Relaxed structures: P-3m1 PtSe2(0001) on P4/nmm LaCuOSe(100)

12 cells of PtSe2(0001) on 4 of LaCuOSe(100), with [5-1-40] along [011]; the film is strained by +0.2% and −2.4% in the plane and +1.8% along its normal. The learned potential PET-MAD placed the film on the substrate, for up to three pairs of terminations. DFT then relaxed up to 6 Å on each side of the interface, with the rest of the substrate held and the rest of the film rigid, and the same atoms of each slab alone.

The interface (36 Cu, 36 La, 36 O, 36 Pt and 108 Se atoms), relaxed in r2SCAN+rVV10:
252
Lattice="4.0426 8.7482 0 -12.1277 8.7482 0 0 0 46.08" pbc="T T F"
O -4.041 3.959 6.822
O 0.002 3.959 6.822
Se -10.101 7.376 6.759
Se -6.059 7.376 6.759
Se -2.016 7.376 6.759
Se 2.026 7.376 6.759
O -8.083 12.707 6.822
O -4.041 12.707 6.822
La -2.02 2.94 7.001
La -10.105 11.688 7.001
La -6.062 11.688 7.001
La -2.02 11.688 7.001
Cu -8.078 8.452 7.351
Cu -4.035 8.452 7.351
Cu 0.007 8.452 7.351
Cu -8.078 17.2 7.351
La -4.042 5.516 8.688
La 0.001 5.516 8.688
La -8.084 14.265 8.688
La -4.042 14.265 8.688
O -2.021 4.322 8.788
O -10.106 13.07 8.788
O -6.063 13.07 8.788
O -2.021 13.07 8.788
Cu -10.1 8.581 8.945
Cu -6.057 8.581 8.945
Cu -2.015 8.581 8.945
Cu 2.028 8.581 8.945
Se 0.005 1.455 8.995
Se -8.08 10.203 8.995
Se -4.037 10.203 8.995
Se 0.005 10.203 8.995
O -4.042 4.395 10.837
O 0.001 4.395 10.837
O -8.084 13.143 10.837
O -4.042 13.143 10.837
La -2.021 3.161 10.917
Se -6.061 7.193 10.92
Se -2.018 7.193 10.92
Se 2.024 7.193 10.92
Cu -8.08 8.653 10.939
Cu -4.038 8.653 10.939
Cu 0.005 8.653 10.939
La -10.106 11.91 10.917
La -6.063 11.91 10.917
La -2.021 11.91 10.917
Se -6.061 15.941 10.92
Cu -8.08 17.401 10.939
Se 0 1.47 12.901
O -6.064 4.374 12.901
O -2.021 4.374 12.901
O 2.021 4.374 12.901
La -4.043 5.61 12.901
La 0 5.61 12.901
Cu -10.106 8.748 12.901
Cu -6.064 8.748 12.901
Cu -2.021 8.748 12.901
Cu 2.021 8.748 12.901
Se -8.085 10.219 12.901
Se -4.043 10.219 12.901
Se 0 10.219 12.901
O -6.064 13.122 12.901
La -8.085 14.358 12.901
La -4.043 14.358 12.901
Cu 0 0 14.922
La -2.021 3.139 14.922
O -4.043 4.374 14.922
O 0 4.374 14.922
Se -6.064 7.278 14.922
Se -2.021 7.278 14.922
Se 2.021 7.278 14.922
Cu -8.085 8.748 14.922
Cu -4.043 8.748 14.922
Cu 0 8.748 14.922
La -10.106 11.887 14.922
La -6.064 11.887 14.922
La -2.021 11.887 14.922
O -8.085 13.122 14.922
O -4.043 13.122 14.922
Se -6.064 16.026 14.922
Se 0 1.47 16.943
O -6.064 4.374 16.943
O -2.021 4.374 16.943
O 2.021 4.374 16.943
La -4.043 5.61 16.943
La 0 5.61 16.943
Cu -10.106 8.748 16.943
Cu -6.064 8.748 16.943
Cu -2.021 8.748 16.943
Cu 2.021 8.748 16.943
Se -8.085 10.219 16.943
Se -4.043 10.219 16.943
Se 0 10.219 16.943
O -6.064 13.122 16.943
La -8.085 14.358 16.943
La -4.043 14.358 16.943
Se -6.064 7.236 18.914
Se 2.017 7.247 18.927
Se -2.016 7.253 18.928
Cu -8.093 8.69 18.931
La -10.106 11.899 18.938
La -6.063 11.893 18.947
Se -6.066 15.963 18.893
Cu -8.081 17.45 18.948
La -2.022 3.154 18.961
O -4.045 4.386 18.984
O -0.002 4.393 18.979
Cu -4.044 8.716 18.965
Cu 0.003 8.737 18.993
La -2.021 11.901 18.967
O -8.079 13.136 18.981
O -4.043 13.132 18.988
Cu -10.117 8.69 20.805
Se -0.018 1.531 20.877
Cu -6.015 8.651 20.885
Cu -2.003 8.668 20.912
Cu 1.969 8.679 20.891
Se -8.076 10.255 20.868
Se -4.02 10.26 20.938
O -2.014 4.334 21.037
Se -0.011 10.291 20.972
O -10.097 13.085 21.002
O -6.066 13.056 21.036
O -2.033 13.081 21.05
La 0.013 5.547 21.102
La -4.042 5.571 21.085
La -8.083 14.277 21.116
La -4.055 14.287 21.103
Cu -8.053 8.46 22.426
Cu -8.113 17.231 22.426
Cu -4.021 8.454 22.503
Cu -0.025 8.465 22.522
Se -10.109 7.411 22.906
La -10.1 11.758 22.879
La -6.063 11.78 22.945
La -2.028 3.152 23
O 0.038 4.068 22.965
O -4.035 4.202 22.983
Se -2.024 7.308 23.017
Se -6.056 7.351 23.006
Se 2.018 7.395 23.028
La -2.018 11.931 23.039
O -8.094 12.792 22.985
O -4.074 12.852 23.019
Se -1.1 0.97 25.942
Se -4.113 3.075 25.933
Se -0.816 4.56 25.948
Se -7.187 5.342 25.935
Se -3.837 6.752 25.893
Se -0.417 8.251 25.886
Se -3.489 10.411 25.868
Se 2.613 6.005 25.953
Se -10.196 7.51 26.036
Se -6.882 8.999 25.968
Se -9.865 11.147 26.046
Se -6.512 12.623 26.03
Pt 0.468 6.304 27.238
Pt -2.56 8.474 27.2
Pt -2.233 12.129 27.235
Pt 0.112 2.665 27.324
Pt -2.914 4.846 27.269
Pt -5.928 7.031 27.264
Pt 0.806 9.929 27.286
Pt -5.591 10.678 27.297
Pt -5.24 14.325 27.339
Pt -8.291 16.502 27.299
Pt -8.958 9.219 27.37
Pt -8.627 12.873 27.358
Se -1.672 6.577 28.532
Se -1.998 2.921 28.623
Se 1.364 4.404 28.622
Se -5.043 5.097 28.561
Se -8.041 7.289 28.634
Se 1.683 7.996 28.585
Se -4.662 8.731 28.563
Se -1.329 10.177 28.553
Se -4.295 12.372 28.608
Se -7.384 14.602 28.634
Se -11.116 9.469 28.651
Se -7.662 10.924 28.681
Se -1.054 1.014 31.37
Se -4.086 3.201 31.37
Se -0.717 4.659 31.37
Se -7.118 5.388 31.37
Se 2.651 6.117 31.37
Se -3.749 6.846 31.37
Se -10.15 7.575 31.37
Se -0.38 8.304 31.37
Se -6.781 9.033 31.37
Se -3.412 10.491 31.37
Se -9.813 11.22 31.37
Se -6.444 12.678 31.37
Pt 0.191 2.728 32.697
Pt -2.841 4.915 32.697
Pt 0.528 6.373 32.697
Pt -5.873 7.102 32.697
Pt -2.504 8.56 32.697
Pt -8.905 9.289 32.697
Pt 0.865 10.018 32.697
Pt -5.536 10.747 32.697
Pt -2.167 12.205 32.697
Pt -8.568 12.934 32.697
Pt -5.199 14.392 32.697
Pt -8.231 16.579 32.697
Se -1.932 2.983 34.024
Se 1.437 4.441 34.024
Se -4.964 5.17 34.024
Se -1.595 6.628 34.024
Se -7.995 7.357 34.024
Se 1.774 8.086 34.024
Se -4.627 8.815 34.024
Se -11.027 9.544 34.024
Se -1.258 10.273 34.024
Se -7.659 11.002 34.024
Se -4.29 12.46 34.024
Se -7.322 14.647 34.024
Se -0.991 1.073 36.755
Se -4.023 3.26 36.755
Se -0.654 4.718 36.755
Se -7.055 5.447 36.755
Se 2.715 6.176 36.755
Se -3.686 6.905 36.755
Se -10.087 7.634 36.755
Se -0.318 8.363 36.755
Se -6.718 9.092 36.755
Se -3.349 10.55 36.755
Se -9.75 11.279 36.755
Se -6.381 12.737 36.755
Pt 0.258 2.789 38.065
Pt -2.774 4.976 38.065
Pt 0.595 6.434 38.065
Pt -5.806 7.163 38.065
Pt -2.437 8.621 38.065
Pt -8.838 9.35 38.065
Pt 0.931 10.079 38.065
Pt -5.469 10.808 38.065
Pt -2.1 12.266 38.065
Pt -8.501 12.995 38.065
Pt -5.132 14.453 38.065
Pt -8.164 16.64 38.065
Se -1.865 3.045 39.398
Se 1.504 4.503 39.398
Se -4.897 5.232 39.398
Se -1.528 6.69 39.398
Se -7.929 7.419 39.398
Se 1.841 8.148 39.398
Se -4.56 8.877 39.398
Se -10.961 9.606 39.398
Se -1.191 10.335 39.398
Se -7.592 11.064 39.398
Se -4.223 12.522 39.398
Se -7.255 14.709 39.398

The strained slab of P-3m1 PtSe2(0001) alone (36 Pt and 72 Se atoms), relaxed in r2SCAN+rVV10:
108
Lattice="4.0426 8.7482 0 -12.1277 8.7482 0 0 0 26.88" pbc="T T F"
Se -1.112 0.943 6.74
Se -4.145 3.131 6.74
Se -0.775 4.588 6.74
Se -7.176 5.317 6.74
Se 2.594 6.047 6.74
Se -3.807 6.775 6.739
Se -10.208 7.503 6.74
Se -0.438 8.234 6.74
Se -6.839 8.962 6.74
Se -3.471 10.42 6.74
Se -9.871 11.149 6.739
Se -6.501 12.607 6.739
Pt 0.136 2.658 8.072
Pt -2.897 4.845 8.072
Pt 0.473 6.303 8.072
Pt -5.929 7.031 8.072
Pt -2.559 8.489 8.071
Pt -8.96 9.219 8.072
Pt 0.81 9.948 8.072
Pt -5.592 10.676 8.072
Pt -2.224 12.134 8.072
Pt -8.622 12.864 8.072
Pt -5.255 14.321 8.072
Pt -8.286 16.509 8.072
Se -1.986 2.915 9.383
Se 1.384 4.373 9.382
Se -5.018 5.101 9.383
Se -1.649 6.559 9.383
Se -8.05 7.287 9.383
Se 1.72 8.018 9.383
Se -4.681 8.745 9.383
Se -11.081 9.475 9.382
Se -1.312 10.204 9.383
Se -7.712 10.933 9.383
Se -4.345 12.391 9.383
Se -7.376 14.579 9.383
Se -1.054 1.017 12.113
Se -4.086 3.204 12.113
Se -0.717 4.662 12.113
Se -7.117 5.391 12.113
Se 2.652 6.12 12.113
Se -3.749 6.849 12.113
Se -10.149 7.578 12.113
Se -0.38 8.307 12.113
Se -6.781 9.036 12.113
Se -3.412 10.494 12.113
Se -9.813 11.223 12.113
Se -6.444 12.681 12.113
Pt 0.192 2.731 13.44
Pt -2.84 4.918 13.44
Pt 0.528 6.376 13.44
Pt -5.872 7.106 13.44
Pt -2.503 8.563 13.44
Pt -8.904 9.293 13.44
Pt 0.865 10.022 13.44
Pt -5.535 10.751 13.44
Pt -2.167 12.209 13.44
Pt -8.567 12.938 13.44
Pt -5.199 14.396 13.44
Pt -8.23 16.583 13.44
Se -1.931 2.986 14.767
Se 1.438 4.444 14.767
Se -4.963 5.174 14.767
Se -1.594 6.632 14.767
Se -7.995 7.361 14.767
Se 1.774 8.09 14.767
Se -4.626 8.819 14.767
Se -11.027 9.548 14.767
Se -1.257 10.277 14.767
Se -7.658 11.006 14.767
Se -4.289 12.464 14.767
Se -7.321 14.651 14.767
Se -0.991 1.076 17.497
Se -4.023 3.263 17.497
Se -0.654 4.721 17.497
Se -7.055 5.45 17.497
Se 2.715 6.179 17.497
Se -3.686 6.908 17.497
Se -10.086 7.637 17.497
Se -0.317 8.366 17.497
Se -6.718 9.095 17.497
Se -3.349 10.553 17.497
Se -9.75 11.282 17.497
Se -6.381 12.74 17.497
Pt 0.258 2.792 18.808
Pt -2.774 4.979 18.808
Pt 0.595 6.437 18.808
Pt -5.806 7.166 18.808
Pt -2.437 8.624 18.808
Pt -8.838 9.353 18.808
Pt 0.932 10.082 18.808
Pt -5.469 10.811 18.808
Pt -2.1 12.269 18.808
Pt -8.501 12.998 18.808
Pt -5.132 14.456 18.808
Pt -8.164 16.643 18.808
Se -1.865 3.048 20.141
Se 1.504 4.506 20.141
Se -4.896 5.235 20.141
Se -1.528 6.693 20.141
Se -7.928 7.422 20.141
Se 1.841 8.151 20.141
Se -4.559 8.88 20.141
Se -10.96 9.609 20.141
Se -1.191 10.338 20.141
Se -7.591 11.067 20.141
Se -4.223 12.525 20.141
Se -7.255 14.712 20.141
